Relaxed structures from a DFT study of CO on Se's site in free-standing monolayer 2H-MoSe2

They can include metastable forms and reference structures, such as a clean host or a free molecule. Learned potentials proposed many of the starting structures, and made any amorphous part.

A slab (CMo36OSe71, charge -2, net moment 2 μB), relaxed in r2SCAN+rVV10:
109
Lattice="19.822 0 0 -9.911 17.1663 0 0 0 19" pbc="T T F"
Se 0.001 1.899 7.397
Se 3.322 1.894 7.498
Se 16.501 1.894 7.497
Se -1.647 4.778 7.509
Se 1.649 4.778 7.509
Se 0.001 7.638 7.549
Se -8.251 16.208 7.51
Se -4.944 16.206 7.55
Se 4.945 16.206 7.549
Se 8.253 16.208 7.51
Se 6.61 1.906 7.562
Se 9.912 1.906 7.573
Se 13.213 1.906 7.561
Se 4.955 4.766 7.551
Se 8.259 4.766 7.574
Se 11.564 4.766 7.573
Se 14.869 4.766 7.55
Se -3.3 7.631 7.56
Se 3.302 7.631 7.561
Se 6.607 7.63 7.573
Se 9.912 7.63 7.578
Se 13.216 7.63 7.573
Se -4.954 10.491 7.576
Se -1.651 10.492 7.572
Se 1.652 10.491 7.572
Se 4.956 10.491 7.576
Se 8.258 10.491 7.575
Se 11.565 10.491 7.575
Se -3.299 13.348 7.571
Se 3.3 13.348 7.571
Se -6.605 13.351 7.562
Se 0.001 13.35 7.575
Se 6.606 13.351 7.561
Se 9.912 13.358 7.556
Se -1.648 16.209 7.57
Se 1.649 16.209 7.57
Mo 0 0.062 9.121
Mo -1.615 2.809 9.106
Mo 1.616 2.81 9.107
Mo 3.301 0.015 9.176
Mo 6.605 0 9.215
Mo 9.912 0 9.227
Mo 13.218 0.001 9.214
Mo 16.522 0.015 9.175
Mo 4.931 2.853 9.196
Mo 8.254 2.856 9.225
Mo 11.569 2.857 9.224
Mo 14.892 2.852 9.196
Mo -3.289 5.706 9.193
Mo 0.001 5.713 9.178
Mo 3.291 5.706 9.193
Mo 6.599 5.717 9.22
Mo 9.912 5.721 9.229
Mo 13.224 5.717 9.219
Mo -4.949 8.577 9.225
Mo -1.646 8.576 9.216
Mo 1.647 8.576 9.216
Mo 4.95 8.578 9.225
Mo 8.258 8.582 9.23
Mo 11.565 8.582 9.23
Mo -3.302 11.444 9.228
Mo 0.001 11.442 9.228
Mo 3.303 11.444 9.228
Mo -6.608 11.452 9.226
Mo 6.609 11.452 9.226
Mo 9.912 11.455 9.223
Mo -8.259 14.326 9.199
Mo -4.956 14.307 9.216
Mo -1.652 14.304 9.227
Mo 1.653 14.304 9.227
Mo 4.958 14.307 9.216
Mo 8.26 14.326 9.198
C 0.001 2.024 10.398
Se 3.224 1.909 10.829
Se 16.599 1.909 10.829
Se -1.623 4.688 10.812
Se 1.624 4.689 10.813
Se -8.294 16.28 10.819
Se 8.295 16.28 10.819
Se 6.579 1.908 10.866
Se 9.912 1.908 10.88
Se 13.244 1.908 10.865
Se 4.93 4.754 10.858
Se 8.25 4.764 10.878
Se 11.574 4.764 10.878
Se 14.894 4.753 10.857
Se -3.289 7.601 10.866
Se 0.001 7.597 10.86
Se 3.29 7.602 10.866
Se 6.6 7.622 10.879
Se 9.912 7.629 10.884
Se 13.223 7.622 10.878
Se -4.955 10.489 10.879
Se -1.651 10.479 10.879
Se 1.652 10.479 10.879
Se 4.956 10.49 10.879
Se 8.261 10.499 10.879
Se 11.562 10.499 10.879
Se -6.62 13.374 10.87
Se -3.309 13.355 10.879
Se 0.001 13.351 10.882
Se 3.31 13.355 10.879
Se 6.621 13.374 10.869
Se 9.912 13.385 10.86
Se -4.979 16.229 10.855
Se -1.659 16.215 10.878
Se 1.661 16.215 10.877
Se 4.98 16.229 10.855
O 0 1.884 11.603

A slab (CMo36OSe71, charge -2), relaxed in HSE06:
109
Lattice="19.6876 0 0 -9.8438 17.05 0 0 0 19" pbc="T T F"
Se 0 1.894 7.388
Se 3.301 1.877 7.514
Se 16.388 1.877 7.514
Se -1.635 4.762 7.513
Se 1.635 4.761 7.514
Se -8.179 16.095 7.514
Se 8.179 16.094 7.513
Se 6.565 1.889 7.58
Se 9.844 1.891 7.596
Se 13.123 1.889 7.579
Se 4.917 4.733 7.568
Se 8.202 4.732 7.594
Se 11.485 4.733 7.593
Se 14.771 4.733 7.568
Se -3.278 7.583 7.58
Se 0 7.595 7.565
Se 3.278 7.582 7.58
Se 6.559 7.578 7.594
Se 9.844 7.578 7.599
Se 13.129 7.579 7.593
Se -4.919 10.421 7.596
Se -1.639 10.426 7.592
Se 1.64 10.426 7.593
Se 4.919 10.421 7.596
Se 8.201 10.422 7.594
Se 11.487 10.422 7.594
Se -6.556 13.261 7.58
Se -3.274 13.258 7.593
Se 0 13.261 7.598
Se 3.275 13.258 7.592
Se 6.557 13.261 7.58
Se 9.844 13.266 7.568
Se -4.906 16.094 7.565
Se -1.635 16.098 7.592
Se 1.635 16.098 7.592
Se 4.907 16.094 7.565
Mo -0.001 0.06 9.099
Mo -1.588 2.813 9.099
Mo 1.589 2.81 9.1
Mo 3.281 0.001 9.183
Mo 16.408 0 9.182
Mo 4.901 2.833 9.203
Mo 8.197 2.837 9.24
Mo 11.491 2.837 9.239
Mo 14.787 2.833 9.203
Mo -3.263 5.669 9.203
Mo -0.001 5.682 9.183
Mo 3.263 5.669 9.203
Mo 6.553 5.678 9.233
Mo 9.844 5.68 9.244
Mo 13.135 5.678 9.233
Mo -4.915 8.522 9.239
Mo -1.636 8.526 9.23
Mo 1.636 8.526 9.23
Mo 4.915 8.522 9.24
Mo 8.201 8.526 9.244
Mo 11.487 8.526 9.244
Mo -6.561 11.374 9.24
Mo -3.278 11.368 9.245
Mo 0 11.368 9.246
Mo 3.279 11.368 9.245
Mo 6.562 11.374 9.24
Mo 9.844 11.377 9.233
Mo -8.206 14.231 9.203
Mo -4.919 14.212 9.23
Mo -1.639 14.208 9.246
Mo 1.64 14.208 9.245
Mo 4.919 14.212 9.23
Mo 8.207 14.231 9.203
Mo -3.282 17.045 9.23
Mo 0 17.047 9.245
Mo 3.283 17.046 9.23
C 0 1.894 10.396
Se 3.186 1.9 10.817
Se 16.502 1.901 10.815
Se 1.598 4.65 10.816
Se -1.599 4.651 10.816
Se -8.257 16.182 10.815
Se 8.256 16.182 10.816
Se 6.529 1.894 10.873
Se 9.844 1.894 10.889
Se 13.16 1.894 10.873
Se 4.888 4.717 10.861
Se 8.192 4.731 10.887
Se 11.496 4.731 10.886
Se 14.799 4.717 10.86
Se -3.264 7.548 10.873
Se 0 7.545 10.864
Se 3.264 7.548 10.874
Se 6.553 7.57 10.887
Se 9.844 7.578 10.891
Se 13.135 7.57 10.886
Se -4.922 10.419 10.889
Se -1.639 10.41 10.891
Se 1.64 10.41 10.891
Se 4.922 10.419 10.889
Se 8.205 10.432 10.887
Se 11.483 10.432 10.886
Se -6.579 13.291 10.873
Se -3.288 13.266 10.891
Se 0 13.261 10.895
Se 3.289 13.266 10.891
Se 6.58 13.291 10.873
Se 9.844 13.3 10.861
Se -4.95 16.119 10.864
Se -1.648 16.106 10.891
Se 1.649 16.106 10.89
Se 4.95 16.119 10.863
O -0.002 1.894 11.612

A slab (CMo36OSe71, charge +2), relaxed in HSE06:
109
Lattice="19.6876 0 0 -9.8438 17.05 0 0 0 19" pbc="T T F"
Se -0.015 1.886 7.283
Se 6.559 1.893 7.322
Se 9.841 1.897 7.316
Se 13.122 1.903 7.304
Se 16.407 1.932 7.268
Se -1.667 4.729 7.285
Se 4.913 4.731 7.329
Se 8.199 4.737 7.317
Se 11.479 4.74 7.313
Se 14.758 4.744 7.312
Se -3.29 7.578 7.319
Se -0.007 7.568 7.33
Se 3.279 7.575 7.322
Se 6.561 7.573 7.317
Se 9.841 7.576 7.316
Se 13.119 7.58 7.316
Se -4.926 10.417 7.32
Se -1.645 10.415 7.32
Se 1.639 10.416 7.317
Se 4.923 10.415 7.316
Se 8.203 10.412 7.313
Se 11.483 10.413 7.316
Se 9.847 13.25 7.312
Se -6.566 13.253 7.319
Se -3.287 13.259 7.319
Se -0.001 13.26 7.317
Se 3.287 13.262 7.31
Se 6.569 13.254 7.304
Se -8.222 16.084 7.285
Se -4.934 16.101 7.329
Se -1.644 16.103 7.317
Se 1.644 16.107 7.31
Se 4.943 16.115 7.308
Se 8.236 16.084 7.268
Se 3.246 1.9 7.354
Se 1.628 4.703 7.354
Mo 16.468 0.035 8.929
Mo -1.64 2.851 8.909
Mo -9.835 17.046 8.909
Mo 3.244 0.011 8.97
Mo 6.558 0.001 8.973
Mo 9.845 0.001 8.965
Mo 13.137 0.012 8.955
Mo 1.533 2.78 9.047
Mo 4.917 2.832 8.982
Mo 8.198 2.845 8.97
Mo 11.487 2.846 8.964
Mo 14.772 2.843 8.956
Mo -0.009 5.645 8.97
Mo 3.271 5.684 8.983
Mo 6.559 5.681 8.973
Mo 9.84 5.682 8.968
Mo 13.119 5.685 8.966
Mo 16.404 5.678 8.97
Mo -1.651 8.519 8.974
Mo 1.64 8.521 8.973
Mo 4.922 8.519 8.97
Mo 8.201 8.522 8.968
Mo 11.48 8.522 8.969
Mo 14.76 8.521 8.972
Mo -3.285 11.365 8.972
Mo -0.001 11.362 8.968
Mo 3.283 11.367 8.965
Mo 6.568 11.366 8.964
Mo 9.842 11.36 8.966
Mo 13.119 11.363 8.971
Mo -4.932 14.202 8.974
Mo -1.644 14.209 8.968
Mo 1.648 14.212 8.962
Mo 4.938 14.212 8.955
Mo 8.208 14.213 8.956
Mo 11.479 14.209 8.97
Se 3.307 1.874 10.641
Se 6.573 1.888 10.629
Se 9.847 1.895 10.616
Se 13.132 1.895 10.612
Se 16.449 1.907 10.582
Se -1.649 4.705 10.608
Se 4.927 4.739 10.633
Se 8.204 4.737 10.624
Se 11.481 4.735 10.62
Se 14.755 4.734 10.615
Se 1.636 4.768 10.641
Se -3.289 7.575 10.624
Se -0.011 7.565 10.618
Se 3.281 7.589 10.629
Se 6.564 7.578 10.624
Se 9.841 7.576 10.622
Se 13.118 7.576 10.623
Se -4.926 10.417 10.623
Se -1.642 10.419 10.623
Se 1.641 10.422 10.621
Se 4.925 10.422 10.617
Se 8.201 10.417 10.62
Se 11.48 10.415 10.623
Se -6.569 13.255 10.624
Se -3.282 13.26 10.623
Se 0.005 13.264 10.615
Se 3.293 13.271 10.611
Se 6.567 13.266 10.612
Se 9.837 13.252 10.615
Se -8.234 16.111 10.608
Se -4.938 16.099 10.618
Se -1.638 16.102 10.62
Se 1.655 16.108 10.611
Se 4.963 16.126 10.586
Se 8.236 16.133 10.582
C 0.487 2.175 10.688
O 0.083 1.943 11.732

A slab (CMo36OSe71, charge +1, net moment 1 μB), relaxed in HSE06:
109
Lattice="19.6876 0 0 -9.8438 17.05 0 0 0 19" pbc="T T F"
Se -0.018 1.892 7.346
Se 8.211 16.089 7.345
Se 3.263 1.882 7.406
Se 6.552 1.894 7.408
Se 9.838 1.896 7.404
Se 13.121 1.902 7.397
Se 16.402 1.923 7.362
Se -1.662 4.717 7.383
Se 1.635 4.724 7.403
Se 4.915 4.734 7.402
Se 8.198 4.736 7.404
Se 11.478 4.739 7.403
Se 14.76 4.74 7.402
Se -3.289 7.574 7.405
Se -0.008 7.568 7.408
Se 3.279 7.578 7.402
Se 6.56 7.576 7.402
Se 9.84 7.577 7.404
Se 13.12 7.578 7.406
Se -4.926 10.415 7.407
Se -1.646 10.413 7.406
Se 1.637 10.415 7.402
Se 4.92 10.417 7.401
Se 8.2 10.416 7.399
Se 11.482 10.416 7.403
Se -6.564 13.255 7.4
Se -3.285 13.257 7.406
Se -0.004 13.258 7.404
Se 3.28 13.26 7.396
Se 6.563 13.257 7.391
Se 9.842 13.256 7.394
Se -8.2 16.097 7.374
Se -4.922 16.096 7.404
Se -1.644 16.102 7.405
Se 1.639 16.105 7.399
Se 4.927 16.109 7.392
Mo 3.274 0.003 9.044
Mo 13.129 0.007 9.044
Mo 16.445 0.024 9.018
Mo 19.656 0.009 8.982
Mo 14.772 2.842 9.048
Mo 18.047 2.816 9.004
Mo 0.001 5.649 9.045
Mo 3.28 11.366 9.05
Mo 6.564 11.369 9.049
Mo 9.838 11.366 9.049
Mo 1.643 14.209 9.049
Mo 4.929 14.21 9.04
Mo 8.203 14.224 9.037
Mo 11.478 14.209 9.042
Mo 9.842 0 9.053
Mo 1.568 2.814 9.072
Mo 4.905 2.843 9.056
Mo 8.196 2.843 9.055
Mo 11.483 2.844 9.053
Mo 3.271 5.678 9.053
Mo 6.555 5.682 9.054
Mo 9.838 5.683 9.055
Mo 13.12 5.682 9.056
Mo 16.404 5.675 9.055
Mo -1.648 8.515 9.057
Mo 1.637 8.519 9.053
Mo 4.919 8.522 9.053
Mo 8.199 8.524 9.054
Mo 11.479 8.524 9.056
Mo 14.761 8.52 9.058
Mo -3.285 11.362 9.057
Mo -0.002 11.361 9.054
Mo 13.119 11.366 9.055
Mo -4.93 14.205 9.055
Mo -1.644 14.207 9.055
Mo -3.288 17.047 9.056
C 0.408 2.047 10.578
Se 3.278 1.884 10.706
Se 6.554 1.894 10.704
Se 9.84 1.895 10.703
Se 13.128 1.893 10.699
Se 16.437 1.889 10.677
Se -1.638 4.693 10.68
Se 1.634 4.736 10.707
Se 4.916 4.738 10.708
Se 8.197 4.736 10.706
Se 11.479 4.735 10.706
Se 14.76 4.733 10.705
Se -3.285 7.571 10.709
Se -0.006 7.557 10.698
Se 3.278 7.578 10.704
Se 6.559 7.578 10.705
Se 9.838 7.578 10.707
Se 13.118 7.576 10.708
Se -4.928 10.418 10.708
Se -1.642 10.414 10.706
Se 1.64 10.416 10.703
Se 4.922 10.422 10.7
Se 8.199 10.421 10.703
Se 11.477 10.421 10.705
Se -6.575 13.264 10.703
Se -3.285 13.259 10.706
Se 0.002 13.26 10.702
Se 3.288 13.266 10.696
Se 6.567 13.272 10.693
Se 9.836 13.267 10.693
Se -8.241 16.121 10.671
Se -4.933 16.1 10.704
Se -1.642 16.102 10.706
Se 1.648 16.105 10.698
Se 4.949 16.119 10.676
Se 8.224 16.14 10.681
O 0.016 1.903 11.655

A slab (CMo36OSe71, charge +1, net moment 1 μB), relaxed in HSE06:
109
Lattice="19.6876 0 0 -9.8438 17.05 0 0 0 19" pbc="T T F"
Se -0.014 1.894 7.345
Se 8.214 16.09 7.343
Se 3.267 1.885 7.406
Se 6.556 1.896 7.408
Se 9.842 1.898 7.403
Se 13.125 1.904 7.396
Se 16.406 1.926 7.362
Se -1.658 4.718 7.383
Se 1.639 4.726 7.404
Se 4.918 4.737 7.402
Se 8.202 4.739 7.403
Se 11.482 4.741 7.403
Se 14.764 4.743 7.401
Se -3.285 7.576 7.405
Se -0.004 7.57 7.408
Se 3.282 7.58 7.402
Se 6.563 7.578 7.402
Se 9.844 7.579 7.403
Se 13.124 7.58 7.405
Se -4.922 10.417 7.406
Se -1.641 10.415 7.406
Se 1.641 10.418 7.401
Se 4.924 10.419 7.4
Se 8.204 10.417 7.398
Se 11.485 10.418 7.402
Se -6.559 13.257 7.399
Se -3.281 13.259 7.405
Se 0 13.261 7.403
Se 3.284 13.262 7.395
Se 6.567 13.258 7.39
Se 9.846 13.258 7.393
Se -8.195 16.098 7.372
Se -4.918 16.098 7.403
Se -1.64 16.104 7.404
Se 1.643 16.107 7.398
Se 4.931 16.111 7.391
Mo 3.278 0.006 9.044
Mo 13.133 0.009 9.043
Mo 16.448 0.026 9.017
Mo 19.66 0.009 8.979
Mo 14.776 2.845 9.047
Mo 18.052 2.819 9.004
Mo 0.005 5.652 9.046
Mo 3.284 11.368 9.05
Mo 6.567 11.37 9.048
Mo 9.842 11.368 9.048
Mo -8.206 14.211 9.04
Mo 1.647 14.212 9.048
Mo 4.933 14.212 9.039
Mo 8.207 14.226 9.036
Mo 6.56 -0.001 9.055
Mo 9.846 0.003 9.052
Mo 1.571 2.815 9.073
Mo 4.908 2.846 9.056
Mo 8.2 2.845 9.054
Mo 11.487 2.847 9.052
Mo -3.279 5.677 9.055
Mo 3.275 5.68 9.054
Mo 6.559 5.684 9.054
Mo 9.842 5.686 9.055
Mo 13.124 5.684 9.055
Mo -1.644 8.517 9.057
Mo 1.641 8.521 9.053
Mo 4.923 8.524 9.052
Mo 8.203 8.526 9.053
Mo 11.483 8.526 9.055
Mo 14.765 8.522 9.058
Mo -6.564 11.368 9.054
Mo -3.281 11.364 9.057
Mo 0.002 11.364 9.053
Mo -4.926 14.207 9.054
Mo -1.64 14.209 9.054
C 0.415 2.054 10.584
Se 3.283 1.885 10.706
Se 6.559 1.896 10.703
Se 9.845 1.897 10.702
Se 13.132 1.895 10.698
Se 16.442 1.891 10.676
Se -1.634 4.695 10.681
Se 1.638 4.739 10.707
Se 4.92 4.74 10.708
Se 8.201 4.738 10.705
Se 11.483 4.737 10.706
Se 14.764 4.735 10.705
Se -3.281 7.573 10.709
Se -0.003 7.56 10.698
Se 3.282 7.58 10.704
Se 6.563 7.58 10.705
Se 9.842 7.58 10.706
Se 13.122 7.578 10.708
Se -4.924 10.42 10.707
Se -1.638 10.416 10.706
Se 1.643 10.419 10.703
Se 4.926 10.424 10.7
Se 8.203 10.424 10.702
Se 11.481 10.423 10.704
Se -6.571 13.266 10.702
Se -3.281 13.261 10.705
Se 0.006 13.263 10.701
Se 3.292 13.269 10.696
Se 6.571 13.274 10.692
Se 9.84 13.269 10.691
Se -8.238 16.123 10.669
Se -4.929 16.102 10.703
Se -1.638 16.104 10.705
Se 1.652 16.107 10.697
Se 4.953 16.121 10.675
Se 8.228 16.142 10.68
O 0.018 1.906 11.657

A slab (CMo36OSe71, charge +2), relaxed in rev-vdW-DF2:
109
Lattice="19.8217 0 0 -9.9108 17.1661 0 0 0 19" pbc="T T F"
Se -0.018 1.897 7.306
Se 16.519 1.94 7.334
Se -1.675 4.757 7.35
Se 8.288 16.197 7.334
Se 3.281 1.911 7.39
Se 6.609 1.908 7.38
Se 9.91 1.911 7.382
Se 13.214 1.916 7.372
Se 1.644 4.747 7.39
Se 4.954 4.767 7.381
Se 8.261 4.772 7.379
Se 11.56 4.772 7.378
Se 14.859 4.776 7.377
Se -3.311 7.629 7.385
Se -0.007 7.622 7.39
Se 3.305 7.631 7.38
Se 6.611 7.629 7.379
Se 9.911 7.629 7.381
Se 13.21 7.632 7.382
Se -4.958 10.488 7.386
Se -1.655 10.487 7.383
Se 1.652 10.487 7.38
Se 4.958 10.488 7.382
Se 8.261 10.486 7.378
Se 11.563 10.485 7.382
Se -6.611 13.345 7.384
Se -3.308 13.35 7.383
Se 6.615 13.346 7.371
Se 9.915 13.341 7.376
Se -0.001 13.351 7.384
Se 3.309 13.353 7.375
Se -8.281 16.198 7.35
Se -4.965 16.21 7.389
Se -1.654 16.214 7.38
Se 1.656 16.216 7.375
Se 4.974 16.223 7.375
Mo -0.001 0.02 8.996
Mo 3.264 0.016 9.042
Mo 13.224 0.011 9.044
Mo 16.58 0.035 9.016
Mo -1.636 2.851 8.995
Mo 14.878 2.862 9.046
Mo -0.006 5.679 9.043
Mo 4.97 14.308 9.044
Mo 8.266 14.314 9.045
Mo 6.602 0.004 9.056
Mo 9.912 0.001 9.052
Mo 1.544 2.799 9.082
Mo 4.949 2.856 9.054
Mo 8.255 2.868 9.055
Mo 11.566 2.867 9.054
Mo 3.296 5.718 9.055
Mo 6.606 5.721 9.055
Mo 9.911 5.723 9.056
Mo 13.209 5.724 9.055
Mo 16.519 5.712 9.055
Mo -1.66 8.578 9.06
Mo 1.653 8.576 9.056
Mo 4.96 8.575 9.055
Mo 8.26 8.582 9.056
Mo 11.56 8.581 9.059
Mo 14.862 8.579 9.06
Mo -3.305 11.443 9.059
Mo 0 11.438 9.056
Mo 3.306 11.444 9.053
Mo 6.614 11.443 9.053
Mo 9.91 11.438 9.054
Mo 13.209 11.442 9.06
Mo -4.964 14.3 9.06
Mo -1.657 14.308 9.055
Mo 1.659 14.309 9.051
Mo 11.554 14.31 9.055
C 0.388 2.127 10.624
Se 3.303 1.902 10.728
Se 6.608 1.906 10.731
Se 9.912 1.909 10.726
Se 13.223 1.909 10.723
Se 16.564 1.919 10.695
Se -1.652 4.726 10.71
Se 1.648 4.769 10.729
Se 4.956 4.769 10.731
Se 8.259 4.771 10.732
Se 11.562 4.768 10.733
Se 14.859 4.766 10.726
Se -3.307 7.624 10.732
Se -0.007 7.605 10.721
Se 3.303 7.631 10.732
Se 6.61 7.628 10.732
Se 9.91 7.629 10.734
Se 13.211 7.628 10.735
Se -4.958 10.489 10.734
Se -1.652 10.489 10.733
Se 1.653 10.489 10.729
Se 4.958 10.49 10.726
Se 8.259 10.489 10.732
Se 11.56 10.488 10.735
Se 9.905 13.346 10.726
Se -6.614 13.352 10.732
Se -3.305 13.352 10.733
Se 0.004 13.353 10.725
Se 3.314 13.36 10.723
Se 6.613 13.358 10.722
Se -8.295 16.233 10.71
Se -4.98 16.218 10.72
Se -1.653 16.214 10.729
Se 1.665 16.217 10.723
Se 5 16.238 10.698
Se 8.292 16.245 10.695
O -0.017 1.892 11.694

A slab (CMo36OSe71, charge +1, net moment 1 μB), relaxed in rev-vdW-DF2:
109
Lattice="19.8217 0 0 -9.9108 17.1661 0 0 0 19" pbc="T T F"
Se -0.026 1.922 7.559
Se 3.323 1.904 7.586
Se 6.616 1.911 7.643
Se 1.647 4.777 7.626
Se 4.956 4.775 7.646
Se -6.606 13.342 7.643
Se 9.905 13.347 7.646
Se -8.246 16.196 7.586
Se -4.944 16.206 7.633
Se 8.249 16.212 7.626
Se 9.916 1.911 7.661
Se 13.222 1.911 7.675
Se 16.546 1.932 7.706
Se -1.659 4.732 7.706
Se 8.262 4.773 7.658
Se 11.564 4.772 7.67
Se 14.868 4.767 7.675
Se -3.303 7.621 7.675
Se 0 7.625 7.664
Se 3.306 7.627 7.66
Se 6.607 7.632 7.661
Se 9.908 7.631 7.663
Se 13.212 7.626 7.669
Se -4.956 10.484 7.66
Se -1.649 10.484 7.663
Se 1.657 10.486 7.664
Se 4.958 10.489 7.665
Se 8.256 10.489 7.661
Se 11.56 10.485 7.657
Se -3.297 13.343 7.65
Se 0.006 13.348 7.659
Se 3.31 13.35 7.664
Se 6.61 13.35 7.66
Se -1.642 16.211 7.65
Se 1.659 16.213 7.664
Se 4.958 16.215 7.664
Mo 0.027 0.026 9.243
Mo 1.643 2.825 9.243
Mo 3.285 0.011 9.274
Mo 6.608 0.002 9.313
Mo 9.913 0.001 9.332
Mo 13.22 -0.001 9.341
Mo 16.533 0 9.335
Mo 4.942 2.857 9.303
Mo 8.256 2.863 9.328
Mo 11.561 2.864 9.341
Mo 0.007 5.709 9.335
Mo 3.291 5.706 9.322
Mo 6.604 5.72 9.328
Mo 9.908 5.725 9.338
Mo 13.215 5.722 9.348
Mo -1.648 8.578 9.341
Mo 1.655 8.574 9.336
Mo 4.955 8.579 9.338
Mo 8.258 8.583 9.337
Mo 11.558 8.583 9.338
Mo 14.863 8.583 9.341
Mo -3.304 11.442 9.331
Mo 0.003 11.441 9.335
Mo 3.307 11.442 9.337
Mo 6.61 11.446 9.338
Mo 9.911 11.447 9.328
Mo 13.211 11.446 9.327
Mo -8.262 14.319 9.303
Mo -4.956 14.303 9.313
Mo -1.651 14.305 9.326
Mo 1.656 14.303 9.335
Mo 4.965 14.306 9.336
Mo 8.267 14.324 9.321
Mo -1.594 2.828 9.406
Mo 14.863 2.87 9.359
Mo 16.508 5.72 9.358
C 0.147 1.82 10.448
Se 3.264 1.901 10.961
Se 6.59 1.905 10.987
Se 9.901 1.907 11.007
Se 13.201 1.903 11.019
Se 16.494 1.884 11.012
Se 1.638 4.697 10.978
Se -1.644 4.801 11.013
Se 4.947 4.754 10.991
Se 8.252 4.766 11.006
Se 11.554 4.77 11.016
Se 14.857 4.773 11.039
Se -3.306 7.643 11.018
Se 0.009 7.621 11.011
Se 3.303 7.609 11.005
Se 6.605 7.624 11.009
Se 9.907 7.632 11.013
Se 13.209 7.636 11.016
Se -4.96 10.499 11.006
Se -1.65 10.493 11.009
Se 1.655 10.485 11.008
Se 4.958 10.489 11.011
Se 8.263 10.495 11.009
Se 11.561 10.498 11.006
Se -6.614 13.367 10.987
Se -3.309 13.357 10.997
Se -0.002 13.352 11.005
Se 3.309 13.351 11.008
Se 6.625 13.362 11.005
Se 9.919 13.365 10.991
Se -8.274 16.249 10.96
Se -4.979 16.226 10.968
Se -1.66 16.214 10.997
Se 1.651 16.21 11.009
Se 4.967 16.209 11.012
Se 8.315 16.26 10.978
O -0.481 2.185 11.441

A slab (CMo36OSe71, net moment 2 μB), relaxed in rev-vdW-DF2:
109
Lattice="19.8217 0 0 -9.9108 17.1661 0 0 0 19" pbc="T T F"
Se 0 1.907 7.389
Se 3.308 1.911 7.47
Se 6.608 1.91 7.514
Se 9.911 1.909 7.524
Se 13.214 1.91 7.514
Se 16.514 1.91 7.47
Se -1.656 4.77 7.47
Se 1.657 4.77 7.47
Se 4.957 4.769 7.508
Se 8.26 4.769 7.525
Se 11.562 4.769 7.525
Se 14.865 4.769 7.508
Se -3.306 7.628 7.515
Se 0 7.631 7.505
Se 3.306 7.628 7.514
Se 6.609 7.63 7.525
Se 9.911 7.629 7.529
Se 13.213 7.63 7.525
Se -4.957 10.489 7.524
Se -1.653 10.49 7.519
Se 1.653 10.49 7.519
Se 4.957 10.489 7.524
Se 8.26 10.489 7.525
Se 11.563 10.489 7.525
Se -6.609 13.35 7.514
Se 6.61 13.35 7.514
Se 9.911 13.35 7.508
Se -3.304 13.35 7.518
Se 0 13.351 7.52
Se 3.305 13.35 7.518
Se -8.26 16.207 7.47
Se -4.954 16.212 7.505
Se -1.651 16.214 7.518
Se 1.651 16.214 7.518
Se 4.954 16.212 7.505
Se 8.26 16.207 7.47
Mo 0 0.048 9.111
Mo -1.61 2.837 9.111
Mo 1.61 2.837 9.111
Mo 3.283 0.012 9.153
Mo 6.601 0.003 9.184
Mo 9.911 0.001 9.193
Mo 13.221 0.003 9.184
Mo 16.539 0.012 9.154
Mo 4.937 2.86 9.174
Mo 8.255 2.861 9.194
Mo 11.568 2.861 9.195
Mo 14.885 2.86 9.174
Mo -3.293 5.707 9.174
Mo 0 5.698 9.154
Mo 3.294 5.707 9.174
Mo 6.602 5.719 9.193
Mo 9.911 5.722 9.201
Mo 13.22 5.719 9.193
Mo -4.953 8.579 9.195
Mo -1.651 8.576 9.185
Mo 1.651 8.576 9.185
Mo 4.953 8.579 9.194
Mo 8.259 8.583 9.201
Mo 11.563 8.583 9.201
Mo -6.609 11.448 9.194
Mo -3.304 11.444 9.193
Mo 0 11.442 9.191
Mo 3.304 11.444 9.193
Mo 6.61 11.448 9.194
Mo 9.911 11.45 9.193
Mo -8.267 14.321 9.174
Mo -4.961 14.31 9.184
Mo -1.653 14.306 9.191
Mo 1.654 14.306 9.191
Mo 4.961 14.31 9.184
Mo 8.268 14.321 9.174
C 0 1.907 10.401
Se 3.242 1.913 10.823
Se 16.579 1.912 10.823
Se -1.625 4.713 10.823
Se 1.626 4.713 10.823
Se 0 7.599 10.844
Se -4.982 16.228 10.844
Se 4.982 16.228 10.844
Se -8.294 16.263 10.823
Se 8.294 16.263 10.823
Se 6.586 1.908 10.856
Se 9.911 1.907 10.866
Se 13.236 1.908 10.856
Se 4.939 4.759 10.855
Se 8.253 4.766 10.869
Se 11.569 4.766 10.869
Se 14.883 4.759 10.855
Se -3.294 7.61 10.856
Se 3.294 7.61 10.856
Se 6.602 7.625 10.869
Se 9.911 7.629 10.874
Se 13.22 7.625 10.869
Se -4.955 10.491 10.866
Se -1.651 10.482 10.861
Se 1.651 10.482 10.861
Se 4.956 10.49 10.866
Se 8.26 10.497 10.869
Se 11.562 10.497 10.869
Se -6.619 13.369 10.856
Se -3.31 13.356 10.861
Se 0 13.351 10.862
Se 3.31 13.356 10.861
Se 6.619 13.369 10.856
Se 9.911 13.371 10.855
Se -1.659 16.216 10.861
Se 1.659 16.216 10.861
O -0.002 1.907 11.611
